Relaxed crystal structures

CaLaN (P4/nmm), relaxed in r2SCAN:
{"group": "P4/nmm", "origin": 2, "cell": {"a": 3.802, "c": 10.336}, "sites": [["Ca", "2c", 0.25, 0.25, 0.1383], ["La", "2c", 0.25, 0.25, 0.6166], ["N", "2c", 0.25, 0.25, 0.3765]]}

Sc8ZrN6 (C2/m), relaxed in r2SCAN:
{"group": "C2/m", "cell": {"a": 5.529, "b": 9.724, "c": 7.841, "beta": 90.51}, "sites": [["Zr", "2a", 0, 0, 0], ["Sc", "4g", 0, 0.3201, 0], ["Sc", "4i", 0.6679, 0, 0.3325], ["Sc", "8j", 0.6668, 0.3192, 0.3331], ["N", "8j", 0.3317, 0.3336, 0.1686], ["N", "4h", 0, 0.3337, 0.5]]}
